Relaxed point defects in ScSiTeSe2 (P-1)

Each is one defect in a periodic cell, named by the atoms that it adds and removes. Nearby atoms may have rearranged, and its site needn't be the most stable one. Unless it was free, the lattice is the bulk crystal's, which may come from another functional.

One interstitial Te atom (Sc10Se20Si10Te11, charge +4), relaxed in r2SCAN+rVV10:
51
Lattice="0.1657 -7.8131 -6.9162 10.065 -5.7309 0 -3.5545 -9.3809 6.9173" pbc="T T T"
Si 0.188 -7.877 -5.771
Se 9.124 -11.57 -5.342
Se 5.699 -9.76 -5.194
Se 9.054 -15.425 -5.12
Se 2.389 -11.613 -5.132
Te 2.523 -7.822 -4.968
Te 5.886 -13.502 -4.947
Te 10.145 -9.649 -3.467
Te 7.754 -17.125 -2.033
Te 4.43 -11.443 -1.941
Se 4.453 -15.259 -1.765
Se 1.139 -13.406 -1.698
Se 8.032 -13.368 -1.747
Se 4.607 -7.704 -1.68
Te 1.175 -5.897 -1.654
Se 7.969 -9.569 -1.594
Se 1.163 -9.548 -1.613
Si 3.357 -17.194 -1.233
Si 6.797 -11.55 -1.144
Si 0.03 -11.489 -1.137
Si 3.637 -5.76 -1.028
Sc 6.673 -19.135 -0.305
Sc 6.693 -15.088 -0.201
Sc -0.028 -15.278 -0.089
Sc 3.317 -13.431 -0.038
Sc 3.359 -9.501 0.034
Sc 3.4 -2.036 0.046
Sc 6.699 -7.655 0.078
Sc -0.02 -7.846 0.198
Sc 0 -3.795 0.295
Si 3.033 -17.175 1.02
Si -0.125 -11.383 1.14
Si 6.643 -11.444 1.132
Si 3.316 -5.735 1.226
Se -1.298 -13.366 1.586
Se 5.51 -13.385 1.61
Te 5.494 -17.038 1.651
Se 2.063 -15.231 1.671
Se -1.359 -9.566 1.745
Se 5.537 -9.525 1.694
Se 2.222 -7.672 1.76
Te 2.241 -11.49 1.933
Te -1.08 -5.803 2.025
Te 0.787 -9.429 4.941
Te 4.149 -15.109 4.96
Se 4.282 -11.319 5.127
Se -2.384 -7.508 5.114
Se 0.968 -13.174 5.183
Se -2.452 -11.363 5.334
Si 6.484 -15.06 5.763
Sc 3.098 -13.084 6.857

One interstitial Te atom (Sc10Se20Si10Te11, charge -2), loosely relaxed in r2SCAN+rVV10:
51
Lattice="0.1657 -7.8131 -6.9162 10.065 -5.7309 0 -3.5545 -9.3809 6.9173" pbc="T T T"
Sc 3.521 -9.817 -6.784
Si 0.022 -7.717 -5.626
Se 5.76 -9.664 -5.199
Se 8.955 -15.393 -5.089
Se 2.321 -11.668 -5.116
Se 9.002 -11.501 -5.115
Te 5.776 -13.547 -4.969
Te 2.465 -7.824 -4.958
Te 7.746 -17.225 -1.992
Te 4.414 -11.415 -1.989
Se 7.888 -13.293 -1.884
Te 1.073 -5.533 -1.932
Se 4.48 -15.271 -1.821
Se 1.153 -13.401 -1.763
Se 1.166 -9.586 -1.743
Se 4.519 -7.656 -1.668
Se 7.899 -9.48 -1.606
Si 3.433 -17.204 -1.15
Si 6.784 -11.438 -1.184
Si 0.026 -11.499 -1.074
Si 3.424 -5.728 -1.08
Se 0.946 -1.929 -1.018
Sc 0.024 -15.378 -0.232
Sc 6.691 -15.156 -0.211
Sc 0.032 -7.626 -0.214
Sc 6.7 -19.239 -0.11
Sc 3.327 -13.456 -0.126
Sc 3.302 -9.505 -0.044
Sc 3.327 -20.899 0.083
Sc 6.669 -7.698 0.064
Sc -0.134 -3.838 0.276
Si 3.36 -17.137 1.092
Si 6.58 -11.5 1.078
Se -1.193 -13.713 1.244
Si -0.157 -11.474 1.23
Se -1.245 -9.278 1.194
Si 3.231 -5.768 1.173
Se 2.139 -15.25 1.571
Se 5.468 -13.43 1.575
Se 2.114 -7.701 1.65
Se 5.491 -9.557 1.661
Te 2.336 -11.504 1.774
Te 5.767 -17.167 1.889
Te -1.145 -5.84 1.977
Te -1.337 -11.403 3.44
Te 0.898 -9.629 4.896
Te 4.136 -15.102 5.039
Se -2.417 -7.6 5.084
Se 4.342 -11.354 5.207
Se 1.039 -13.22 5.365
Si 6.433 -15.005 5.948

One interstitial Te atom (Sc10Se20Si10Te11, charge +3, atomic moments summing to 0.7 μB), relaxed in r2SCAN+rVV10:
51
Lattice="0.1657 -7.8131 -6.9162 10.065 -5.7309 0 -3.5545 -9.3809 6.9173" pbc="T T T"
Sc 3.561 -9.826 -6.84
Si 0.166 -7.852 -5.786
Se 9.083 -11.591 -5.4
Se 5.725 -9.766 -5.198
Se 9.056 -15.411 -5.107
Se 2.383 -11.609 -5.119
Te 2.509 -7.793 -4.973
Te 5.873 -13.485 -4.931
Te 10.145 -9.643 -3.463
Te 7.762 -17.126 -2.037
Te 4.434 -11.432 -1.927
Se 4.459 -15.264 -1.761
Se 1.165 -13.398 -1.731
Se 8.013 -13.335 -1.728
Se 4.597 -7.69 -1.656
Te 1.151 -5.879 -1.651
Se 1.172 -9.524 -1.636
Se 7.924 -9.513 -1.495
Si 3.36 -17.207 -1.239
Si 0.053 -11.476 -1.173
Si 6.792 -11.51 -1.101
Si 3.609 -5.747 -1.023
Sc 6.682 -19.161 -0.304
Sc 6.698 -15.095 -0.195
Sc -0.018 -15.277 -0.127
Sc 3.32 -13.433 -0.041
Sc 3.352 -9.498 0.037
Sc 6.689 -7.657 0.119
Sc -0.026 -7.837 0.19
Sc -0.011 -3.771 0.298
Si 3.064 -17.188 1.016
Si -0.122 -11.425 1.093
Si 6.619 -11.457 1.166
Si 3.313 -5.726 1.231
Se -1.252 -13.421 1.488
Te 5.521 -17.054 1.646
Se 2.074 -15.244 1.648
Se 5.501 -13.408 1.631
Se -1.341 -9.599 1.722
Se 5.508 -9.535 1.726
Se 2.213 -7.667 1.756
Te 2.235 -11.498 1.923
Te -1.089 -5.805 2.03
Te 0.8 -9.448 4.923
Te 4.163 -15.141 4.968
Se 4.289 -11.325 5.111
Se -2.386 -7.521 5.099
Se 0.946 -13.168 5.189
Se -2.411 -11.342 5.39
Si 6.507 -15.082 5.777
Sc 3.109 -13.108 6.831

One interstitial Se atom (Sc10Se21Si10Te10, charge +2), loosely relaxed in r2SCAN+rVV10:
51
Lattice="0.1657 -7.8131 -6.9162 10.065 -5.7309 0 -3.5545 -9.3809 6.9173" pbc="T T T"
Si 0.092 -7.821 -5.834
Se 9.018 -15.442 -5.265
Se 9.002 -11.632 -5.342
Se 2.303 -11.612 -5.185
Se 5.747 -9.751 -5.192
Te 5.815 -13.503 -5.024
Te 2.446 -7.829 -5.001
Te 7.926 -17.626 -2.469
Te 4.371 -11.465 -1.909
Te 0.976 -5.793 -1.856
Se 1.216 -13.452 -1.73
Se 1.071 -9.556 -1.727
Se 4.495 -7.686 -1.705
Se 4.489 -15.132 -1.637
Se 7.871 -13.383 -1.573
Se 7.85 -9.566 -1.62
Si 0.058 -11.558 -1.228
Si 3.595 -17.182 -1.053
Si 6.72 -11.462 -1.064
Si 3.385 -5.766 -1.115
Sc 6.763 -19.677 -0.364
Se 6.536 -17.232 0.005
Sc 0.018 -15.283 -0.048
Sc 3.246 -13.417 0.035
Sc 3.256 -9.479 -0.028
Sc 0.01 -7.814 0.047
Sc 6.633 -7.731 0.005
Sc -0.001 -3.737 0.032
Sc 3.395 -2.01 0.041
Sc 6.539 -14.771 0.312
Si -0.313 -11.517 1.04
Si 3.241 -5.724 1.147
Si 3.207 -17.133 1.219
Si 6.436 -11.321 1.19
Se -1.277 -13.534 1.58
Se 2.043 -15.236 1.718
Se 5.361 -9.394 1.722
Se 2.129 -7.651 1.725
Se -1.212 -9.509 1.765
Se 5.282 -13.127 1.936
Te 2.07 -11.453 1.85
Te -1.237 -5.6 2.072
Te 5.413 -16.805 2.47
Te 4.289 -15.247 4.899
Se -2.188 -7.774 4.96
Se 4.26 -11.402 5.101
Te 1.016 -9.433 5.07
Se 0.931 -13.227 5.199
Se -2.29 -11.478 5.226
Si 6.693 -15.281 5.743
Sc 3.073 -13.085 6.858

One interstitial Se atom (Sc10Se21Si10Te10, charge +4), relaxed in r2SCAN+rVV10:
51
Lattice="0.1657 -7.8131 -6.9162 10.065 -5.7309 0 -3.5545 -9.3809 6.9173" pbc="T T T"
Sc 3.519 -9.783 -6.815
Si 0.13 -7.758 -5.804
Se 9.054 -11.528 -5.423
Se 9.07 -15.399 -5.261
Se 2.334 -11.602 -5.145
Se 5.678 -9.814 -5.101
Te 5.787 -13.418 -5.009
Te 2.481 -7.751 -4.953
Te 7.773 -17.17 -2.126
Se 4.517 -15.16 -2.056
Te 4.296 -11.436 -2.07
Te 1.061 -5.668 -1.956
Se 7.949 -13.34 -1.926
Se 1.151 -9.505 -1.787
Se 1.149 -13.415 -1.747
Se 4.615 -7.612 -1.67
Si 3.778 -17.203 -1.43
Se 7.8 -9.614 -1.334
Si 6.595 -11.684 -1.223
Si 0.06 -11.453 -1.233
Si 3.44 -5.694 -1.147
Sc 6.756 -19.265 -0.342
Sc 6.727 -15.1 -0.34
Sc 3.322 -13.418 -0.147
Sc 3.276 -9.461 -0.06
Sc 0.017 -7.702 -0.06
Sc 3.246 -20.812 -0.028
Sc -0.009 -15.119 0.073
Sc 0.119 -3.737 0.093
Sc 6.601 -7.66 0.196
Se 5.072 -17.168 0.633
Si -0.203 -11.414 1.014
Si 6.618 -11.455 1.066
Si 3.222 -5.725 1.113
Se 5.521 -13.429 1.491
Se -1.356 -9.501 1.538
Se -1.387 -13.299 1.587
Se 5.443 -9.577 1.658
Se 2.147 -7.672 1.671
Si 3.031 -17.138 1.812
Se 2.132 -15.089 1.81
Te 2.185 -11.49 1.816
Te -1.086 -5.737 1.869
Te 4.871 -17.406 3.625
Te 4.479 -14.953 4.822
Se 4.392 -11.471 4.898
Se -2.128 -7.486 5.07
Se 0.986 -13.134 5.232
Se -2.21 -11.316 5.214
Te 1.125 -9.378 5.279
Si -3.187 -9.352 5.795

One interstitial Se atom (Sc10Se21Si10Te10, charge -2), loosely relaxed in r2SCAN+rVV10:
51
Lattice="0.1657 -7.8131 -6.9162 10.065 -5.7309 0 -3.5545 -9.3809 6.9173" pbc="T T T"
Sc 3.544 -9.845 -6.772
Si 0.045 -7.8 -5.683
Se 9.011 -11.579 -5.182
Se 5.778 -9.723 -5.199
Se 8.97 -15.454 -5.121
Se 2.303 -11.673 -5.127
Te 5.778 -13.556 -5.007
Te 2.463 -7.867 -4.95
Te 7.742 -17.264 -1.951
Te 4.363 -11.434 -1.959
Te 1.062 -5.573 -1.983
Se 7.869 -13.285 -1.908
Se 4.418 -15.271 -1.831
Se 1.103 -13.403 -1.673
Se 1.147 -9.611 -1.696
Se 7.884 -9.484 -1.653
Se 4.507 -7.666 -1.671
Si 6.762 -11.441 -1.214
Se 1.068 -2.004 -1.227
Si 3.444 -17.217 -1.107
Si 3.409 -5.723 -1.119
Si -0.006 -11.49 -0.97
Sc 6.634 -15.139 -0.256
Sc 0.016 -7.597 -0.218
Sc 0.034 -15.354 -0.108
Sc 3.307 -13.462 -0.075
Sc 3.32 -20.929 0.025
Sc 6.718 -19.235 -0.024
Sc 3.281 -9.507 -0.017
Sc 6.68 -7.717 0.03
Sc -0.11 -3.824 0.188
Si 3.375 -17.174 1.141
Si 6.589 -11.491 1.054
Se -1.297 -9.281 1.058
Si 3.226 -5.756 1.139
Si -0.19 -11.557 1.35
Se -1.168 -13.686 1.493
Se 2.165 -15.28 1.637
Se 5.465 -13.41 1.579
Se 5.481 -9.559 1.647
Se 2.102 -7.676 1.642
Te 5.795 -17.138 1.892
Te 2.296 -11.513 1.861
Te -1.129 -5.806 1.945
Se -1.305 -10.896 3.243
Te 4.182 -15.117 5.021
Te 0.914 -9.547 4.981
Se 4.378 -11.351 5.241
Se -2.376 -7.561 5.184
Se 0.983 -13.189 5.275
Si 6.522 -15.101 5.89

One interstitial Se atom (Sc10Se21Si10Te10, charge +3, atomic moments summing to 0.7 μB), loosely relaxed in r2SCAN+rVV10:
51
Lattice="0.1657 -7.8131 -6.9162 10.065 -5.7309 0 -3.5545 -9.3809 6.9173" pbc="T T T"
Si 0.08 -7.817 -5.858
Se 9.002 -11.614 -5.368
Se 9.02 -15.438 -5.277
Se 2.297 -11.614 -5.189
Se 5.695 -9.758 -5.185
Te 5.813 -13.512 -5.018
Te 2.434 -7.807 -5.024
Te 7.976 -17.64 -2.471
Te 4.374 -11.497 -1.889
Te 0.98 -5.79 -1.878
Se 1.257 -13.467 -1.73
Se 1.111 -9.551 -1.738
Se 4.499 -7.689 -1.712
Se 4.577 -15.216 -1.551
Se 7.846 -9.579 -1.628
Se 7.864 -13.409 -1.541
Si 0.121 -11.552 -1.231
Si 3.501 -17.194 -1.052
Si 6.725 -11.471 -1.05
Si 3.387 -5.771 -1.123
Sc 6.725 -19.69 -0.412
Sc -0.007 -15.271 -0.074
Se 6.631 -17.222 0.019
Sc 3.285 -9.474 -0.023
Sc 0.052 -7.802 0.026
Sc 6.637 -7.738 -0.003
Sc -0.008 -3.74 0.021
Sc 3.352 -2.024 0.027
Sc 3.255 -13.422 0.073
Sc 6.58 -14.74 0.395
Si -0.258 -11.503 1.043
Si 3.241 -5.721 1.141
Si 3.127 -17.139 1.223
Si 6.451 -11.304 1.205
Se -1.338 -13.478 1.542
Se 1.99 -15.225 1.727
Se 5.374 -9.38 1.738
Se 2.138 -7.654 1.729
Se -1.187 -9.517 1.776
Te 2.103 -11.46 1.885
Se 5.293 -13.106 1.972
Te -1.216 -5.6 2.073
Te 5.347 -16.784 2.456
Te 4.277 -15.257 4.873
Se -2.211 -7.776 4.937
Te 0.971 -9.421 5.028
Se 4.26 -11.367 5.127
Se 0.933 -13.224 5.193
Se -2.308 -11.491 5.193
Si 6.68 -15.295 5.719
Sc 3.037 -13.093 6.882

One interstitial Se atom (Sc10Se21Si10Te10, charge +1, atomic moments summing to 0.6 μB), loosely relaxed in r2SCAN+rVV10:
51
Lattice="0.1657 -7.8131 -6.9162 10.065 -5.7309 0 -3.5545 -9.3809 6.9173" pbc="T T T"
Si 0.099 -7.825 -5.819
Se 9.037 -15.464 -5.268
Se 9.014 -11.64 -5.291
Se 2.295 -11.614 -5.212
Se 5.716 -9.747 -5.197
Te 5.797 -13.523 -4.999
Te 2.462 -7.841 -5.004
Te 7.881 -17.51 -2.399
Te 4.348 -11.455 -1.914
Te 1.001 -5.777 -1.906
Se 1.191 -13.44 -1.718
Se 1.078 -9.553 -1.717
Se 4.503 -7.686 -1.691
Se 4.486 -15.154 -1.629
Se 7.861 -13.383 -1.633
Se 7.831 -9.56 -1.634
Si 0.025 -11.537 -1.223
Si 6.708 -11.472 -1.092
Si 3.391 -5.763 -1.122
Si 3.562 -17.19 -1.044
Sc 6.756 -19.666 -0.319
Sc 3.254 -20.923 -0.021
Se 6.592 -17.23 0.042
Sc 0.012 -15.269 -0.046
Sc 3.245 -13.418 0.028
Sc 3.247 -9.481 -0.02
Sc -0.011 -7.76 0.031
Sc 6.648 -7.719 0.016
Sc -0.018 -3.773 0.002
Sc 3.384 -2.011 0.021
Sc 6.566 -14.777 0.279
Si -0.297 -11.508 1.048
Si 3.239 -5.725 1.139
Si 3.214 -17.144 1.227
Si 6.495 -11.358 1.169
Se -1.247 -13.535 1.605
Se 2.05 -15.236 1.706
Se 5.393 -9.436 1.701
Se 2.136 -7.651 1.718
Se -1.195 -9.492 1.756
Se 5.304 -13.152 1.914
Te 2.09 -11.458 1.857
Te -1.155 -5.708 1.944
Te 5.404 -16.898 2.446
Te 4.222 -15.161 4.983
Se -2.211 -7.744 4.976
Se 4.265 -11.401 5.141
Te 0.998 -9.428 5.063
Se 0.942 -13.225 5.207
Se -2.322 -11.442 5.227
Si 6.646 -15.248 5.752

Sc in place of one Si atom (Sc11Se20Si9Te10, charge +1), loosely relaxed in r2SCAN+rVV10:
50
Lattice="0.1657 -7.8131 -6.9162 10.065 -5.7309 0 -3.5545 -9.3809 6.9173" pbc="T T T"
Sc 6.903 -11.527 -6.74
Te 2.077 -7.805 -5.519
Se 2.338 -11.63 -5.254
Se 9.017 -15.601 -5.181
Se 5.591 -9.652 -5.185
Se 8.976 -11.471 -5.116
Te 5.774 -13.572 -4.932
Sc -0.285 -7.805 -3.77
Te 7.668 -17.229 -1.961
Te 4.398 -11.452 -1.985
Te 1.118 -5.725 -1.92
Se 1.204 -13.35 -1.809
Se 1.088 -9.499 -1.802
Se 4.485 -15.296 -1.72
Se 7.894 -13.367 -1.721
Se 7.914 -9.476 -1.693
Se 4.639 -7.683 -1.732
Si -0.007 -11.489 -1.238
Si 6.775 -11.375 -1.187
Si 3.389 -17.228 -1.122
Si 3.546 -5.779 -1.145
Sc 0.024 -15.113 -0.108
Sc 3.384 -9.47 -0.068
Sc 3.416 -2.084 -0.095
Sc 6.634 -15.283 -0.019
Sc 3.345 -13.447 -0.048
Sc 0.001 -7.711 0.049
Sc 6.649 -19.2 0.081
Sc 6.742 -7.725 0.124
Sc -0.032 -3.718 0.061
Si -0.099 -11.442 1.037
Si 3.198 -17.149 1.133
Si 6.606 -11.491 1.079
Si 3.267 -5.746 1.112
Se 5.508 -13.413 1.633
Se -1.231 -9.541 1.63
Se 2.099 -15.207 1.667
Se -1.168 -13.369 1.655
Se 5.463 -9.592 1.674
Se 2.179 -7.693 1.652
Te 2.276 -11.44 1.829
Te 5.584 -17.138 1.945
Te -1.089 -5.794 1.908
Te 0.857 -9.392 4.956
Se 1.109 -13.252 5.206
Se -2.338 -11.356 5.241
Se -2.357 -7.429 5.243
Se 4.328 -11.355 5.286
Te 4.514 -15.092 5.406
Si -3.116 -9.393 6.163

Sc in place of one Si atom (Sc11Se20Si9Te10, charge +3), loosely relaxed in r2SCAN+rVV10:
50
Lattice="0.1657 -7.8131 -6.9162 10.065 -5.7309 0 -3.5545 -9.3809 6.9173" pbc="T T T"
Sc 6.856 -11.503 -6.777
Te 2.061 -7.826 -5.487
Se 2.302 -11.626 -5.27
Se 8.986 -15.585 -5.232
Se 8.997 -11.507 -5.189
Se 5.597 -9.681 -5.173
Te 5.759 -13.562 -4.95
Sc -0.27 -7.801 -3.71
Te 7.691 -17.2 -1.994
Te 4.389 -11.457 -1.986
Te 1.106 -5.717 -1.941
Se 1.213 -13.354 -1.806
Se 1.078 -9.484 -1.783
Se 4.629 -7.697 -1.757
Se 4.51 -15.303 -1.725
Se 7.89 -13.374 -1.698
Se 7.895 -9.478 -1.71
Si 0 -11.499 -1.22
Si 6.75 -11.377 -1.178
Si 3.544 -5.783 -1.157
Si 3.404 -17.23 -1.12
Sc 0.048 -15.107 -0.097
Sc 3.361 -9.467 -0.068
Sc 3.42 -2.093 -0.093
Sc 6.684 -19.198 0.045
Sc 6.646 -15.258 -0.023
Sc 3.355 -13.459 -0.044
Sc -0.018 -3.699 -0.013
Sc 6.665 -7.758 0.104
Sc -0.004 -7.719 0.082
Si 3.199 -17.165 1.141
Si 6.606 -11.481 1.097
Si -0.104 -11.435 1.063
Si 3.248 -5.743 1.105
Se 2.111 -15.212 1.688
Se -1.192 -13.364 1.678
Se 5.516 -13.436 1.652
Se 5.44 -9.589 1.713
Se -1.251 -9.528 1.662
Se 2.174 -7.693 1.667
Te 2.277 -11.438 1.842
Te -1.089 -5.74 1.937
Te 5.587 -17.195 1.981
Te 0.871 -9.39 4.971
Se 1.097 -13.25 5.175
Se -2.308 -11.339 5.206
Se -2.323 -7.413 5.228
Se 4.353 -11.364 5.273
Te 4.565 -15.079 5.421
Si -3.067 -9.386 6.168

Sc in place of one Si atom (Sc11Se20Si9Te10, charge -1), loosely relaxed in r2SCAN+rVV10:
50
Lattice="0.1657 -7.8131 -6.9162 10.065 -5.7309 0 -3.5545 -9.3809 6.9173" pbc="T T T"
Sc 3.505 -9.803 -6.861
Se 2.315 -11.674 -5.201
Se 8.945 -11.417 -5.223
Se 5.728 -9.715 -5.208
Te 5.766 -13.578 -4.987
Te 2.663 -7.782 -4.995
Sc -0.015 -7.796 -4.215
Te 7.695 -17.237 -1.99
Te 4.423 -11.463 -2.023
Te 1.076 -5.712 -1.973
Se 4.492 -15.286 -1.75
Se 1.152 -13.409 -1.757
Se 7.927 -13.386 -1.839
Se 1.102 -9.531 -1.847
Se 7.911 -9.5 -1.752
Se 4.567 -7.655 -1.757
Se -2.271 -15.376 -1.35
Si 6.813 -11.426 -1.252
Si 0.01 -11.498 -1.241
Si 3.488 -5.732 -1.175
Si 3.394 -17.218 -1.131
Sc 6.669 -15.252 -0.085
Sc 3.33 -13.448 -0.088
Sc 3.373 -9.478 -0.128
Sc -0.014 -7.706 -0.06
Sc 3.323 -20.939 0.035
Sc -0.037 -15.194 0.047
Sc 6.717 -7.712 0.004
Sc -0.034 -3.745 0.042
Sc 6.677 -19.184 0.058
Si 6.615 -11.506 1.013
Si -0.105 -11.447 1.03
Si 3.262 -17.165 1.134
Si 3.253 -5.748 1.087
Se 5.509 -13.413 1.583
Se 5.462 -9.608 1.586
Se -1.207 -9.518 1.58
Se 2.157 -7.707 1.583
Se 2.23 -15.186 1.671
Se -1.173 -13.329 1.722
Se 8.773 -7.841 1.662
Te 2.274 -11.428 1.795
Te 5.648 -17.091 1.918
Te -1.107 -5.853 1.89
Te 0.846 -9.378 5.017
Se 0.975 -13.159 5.221
Se 4.343 -11.322 5.235
Te 4.376 -15.11 5.291
Se -2.455 -11.205 5.582
Si -3.501 -9.372 6.803

Sc in place of one Si atom (Sc11Se20Si9Te10, charge +2, atomic moments summing to 0.6 μB), loosely relaxed in r2SCAN+rVV10:
50
Lattice="0.1657 -7.8131 -6.9162 10.065 -5.7309 0 -3.5545 -9.3809 6.9173" pbc="T T T"
Sc 6.874 -11.513 -6.745
Te 2.07 -7.81 -5.496
Se 2.328 -11.627 -5.259
Se 9.003 -15.586 -5.207
Se 8.996 -11.493 -5.161
Se 5.586 -9.661 -5.179
Te 5.765 -13.569 -4.933
Sc -0.272 -7.801 -3.731
Te 7.684 -17.216 -1.983
Te 4.396 -11.455 -1.984
Te 1.118 -5.719 -1.93
Se 1.208 -13.351 -1.812
Se 1.088 -9.49 -1.797
Se 4.495 -15.301 -1.723
Se 7.891 -13.367 -1.708
Se 7.91 -9.472 -1.694
Se 4.637 -7.69 -1.742
Si 0 -11.491 -1.233
Si 6.764 -11.371 -1.182
Si 3.392 -17.23 -1.125
Si 3.551 -5.78 -1.147
Sc 0.03 -15.11 -0.112
Sc 3.375 -9.472 -0.067
Sc 3.411 -2.083 -0.098
Sc 6.639 -15.274 -0.024
Sc 3.348 -13.452 -0.048
Sc -0.017 -3.713 0.028
Sc 6.667 -19.194 0.056
Sc 0.002 -7.716 0.064
Sc 6.696 -7.743 0.12
Si -0.103 -11.438 1.045
Si 3.194 -17.155 1.133
Si 6.606 -11.493 1.088
Si 3.26 -5.746 1.111
Se 5.51 -13.43 1.642
Se -1.242 -9.534 1.642
Se 2.098 -15.209 1.671
Se -1.182 -13.366 1.66
Se 5.454 -9.596 1.694
Se 2.18 -7.696 1.659
Te 2.272 -11.439 1.834
Te -1.09 -5.767 1.924
Te 5.58 -17.167 1.967
Te 0.861 -9.392 4.957
Se 1.106 -13.249 5.196
Se -2.33 -11.35 5.218
Se -2.348 -7.421 5.229
Se 4.334 -11.365 5.284
Te 4.546 -15.085 5.427
Si -3.085 -9.39 6.168

Sc in place of one Te atom (Sc11Se20Si10Te9, charge +1), relaxed in r2SCAN+rVV10:
50
Lattice="0.1657 -7.8131 -6.9162 10.065 -5.7309 0 -3.5545 -9.3809 6.9173" pbc="T T T"
Sc 6.912 -11.629 -6.869
Si 0.541 -7.668 -5.412
Se 9.201 -15.409 -5.259
Se 2.362 -11.621 -5.304
Se 9.079 -11.584 -5.27
Se 5.514 -9.781 -5.251
Te 5.807 -13.603 -5.005
Sc 3.036 -6.412 -3.925
Te 7.696 -17.21 -1.964
Te 4.397 -11.508 -1.946
Te 0.941 -5.758 -1.913
Se 1.22 -13.331 -1.844
Se 4.519 -7.787 -1.834
Se 4.434 -15.311 -1.69
Se 7.845 -13.45 -1.708
Se 1.129 -9.561 -1.709
Se 7.882 -9.555 -1.694
Si 3.327 -17.24 -1.156
Si 0.005 -11.484 -1.182
Si 3.415 -5.823 -1.224
Si 6.787 -11.494 -1.143
Sc -0.05 -15.104 -0.404
Sc 3.41 -2.213 -0.228
Sc 6.57 -19.202 -0.051
Sc 6.636 -15.254 -0.025
Sc 3.351 -13.428 -0.04
Sc 3.333 -9.517 -0.04
Sc -0.071 -7.786 0.005
Sc -0.034 -3.704 0.04
Sc 6.821 -7.731 0.054
Si 3.132 -17.295 1.106
Si -0.068 -11.489 1.1
Si 6.594 -11.475 1.113
Si 3.281 -5.771 1.06
Se 1.885 -15.364 1.589
Se -1.214 -13.515 1.57
Se 2.156 -7.689 1.63
Se 5.48 -13.418 1.671
Se -1.27 -9.631 1.688
Se 5.494 -9.54 1.668
Te 5.506 -17.196 1.914
Te 2.286 -11.512 1.904
Te -1.084 -5.779 1.905
Te 0.79 -9.451 4.905
Te 4.341 -15.132 5.149
Se 1.053 -13.3 5.116
Se -2.465 -7.451 5.142
Se 4.27 -11.343 5.194
Se -2.38 -11.309 5.262
Si 6.708 -15.103 6.096

Sc in place of one Te atom (Sc11Se20Si10Te9, charge +3), relaxed in r2SCAN+rVV10:
50
Lattice="0.1657 -7.8131 -6.9162 10.065 -5.7309 0 -3.5545 -9.3809 6.9173" pbc="T T T"
Sc 7.014 -11.715 -6.839
Si 0.592 -7.813 -5.561
Se 9.323 -15.495 -5.265
Se 9.213 -11.69 -5.249
Se 5.063 -9.445 -5.034
Te 5.846 -13.58 -4.931
Sc 3.27 -7.511 -3.985
Te 1.251 -5.841 -2.163
Te 7.687 -17.181 -1.997
Se 1.25 -13.294 -1.88
Te 4.405 -11.484 -1.926
Se 1.193 -9.508 -1.777
Se 7.87 -13.441 -1.723
Se 7.899 -9.566 -1.709
Se 4.654 -7.685 -1.708
Se 4.363 -15.307 -1.627
Si 0.024 -11.434 -1.264
Si 6.802 -11.506 -1.137
Si 3.53 -5.728 -1.131
Si 3.204 -17.198 -1.045
Sc -0.13 -14.94 -0.43
Sc 0.011 -3.778 -0.097
Sc 6.571 -19.143 -0.021
Sc 6.604 -15.244 -0.021
Sc 3.341 -13.369 -0.017
Sc 3.329 -9.535 0.015
Sc -0.047 -7.764 -0.05
Sc 6.905 -7.794 0.148
Si -0.115 -11.443 1.015
Si 6.6 -11.488 1.117
Si 3.323 -5.775 1.131
Si 2.967 -17.14 1.229
Se -1.267 -13.394 1.544
Se 2.174 -3.817 1.548
Se -1.267 -9.565 1.627
Se 2.165 -7.673 1.638
Se 1.634 -15.285 1.729
Se 5.468 -13.413 1.686
Se 5.502 -9.545 1.684
Te -1.051 -5.763 1.839
Te 2.228 -11.47 1.91
Te 5.386 -17.208 1.965
Te 0.715 -9.362 4.922
Se -2.39 -11.354 5.111
Se -2.517 -7.408 5.101
Te 4.339 -15.165 5.154
Se 1.167 -13.249 5.183
Se 4.18 -11.304 5.339
Si 6.739 -15.132 5.96
Sc -0.223 -11.545 6.613

Sc in place of one Te atom (Sc11Se20Si10Te9, charge -1), loosely relaxed in r2SCAN+rVV10:
50
Lattice="0.1657 -7.8131 -6.9162 10.065 -5.7309 0 -3.5545 -9.3809 6.9173" pbc="T T T"
Sc 6.909 -11.56 -6.835
Se 9.168 -15.496 -5.357
Si 0.553 -7.74 -5.425
Se 9.078 -11.608 -5.264
Se 5.52 -9.718 -5.152
Te 5.734 -13.597 -5.123
Sc 2.941 -6.958 -3.886
Te 0.873 -5.832 -1.993
Te 7.718 -17.221 -1.904
Te 4.351 -11.585 -1.924
Se 7.842 -9.588 -1.751
Se 4.559 -7.893 -1.782
Se 7.789 -13.483 -1.715
Se 1.199 -13.406 -1.729
Se 1.118 -9.613 -1.719
Se 4.455 -15.295 -1.623
Si 3.521 -5.64 -1.644
Si 6.749 -11.513 -1.164
Si 3.343 -17.213 -1.079
Si 0.022 -11.535 -1.123
Sc -0.081 -15.201 -0.206
Sc 3.337 -9.525 -0.066
Sc -0.064 -7.766 -0.063
Sc -0.022 -3.729 -0.083
Sc 6.611 -19.209 0.045
Sc 6.646 -15.26 0.03
Sc 6.801 -7.733 -0.009
Sc 3.306 -13.469 0.054
Si 3.297 -5.722 0.685
Si 6.602 -11.474 1.097
Si 3.126 -17.231 1.188
Si -0.096 -11.528 1.158
Se 2.191 -7.602 1.461
Se 2.203 -3.828 1.468
Se 1.906 -15.333 1.745
Se -1.208 -13.54 1.687
Se 5.497 -13.401 1.702
Se -1.241 -9.608 1.69
Se 5.504 -9.544 1.655
Te 2.276 -11.474 1.927
Te -1.07 -5.784 1.859
Te 5.518 -17.178 1.965
Te 0.856 -9.335 4.897
Te 4.308 -15.083 5.15
Se 1.137 -12.978 5.225
Se -2.377 -11.273 5.21
Se -2.45 -7.434 5.209
Se 4.32 -11.289 5.264
Si 6.69 -15.105 6.096
Sc -0.172 -11.361 6.777
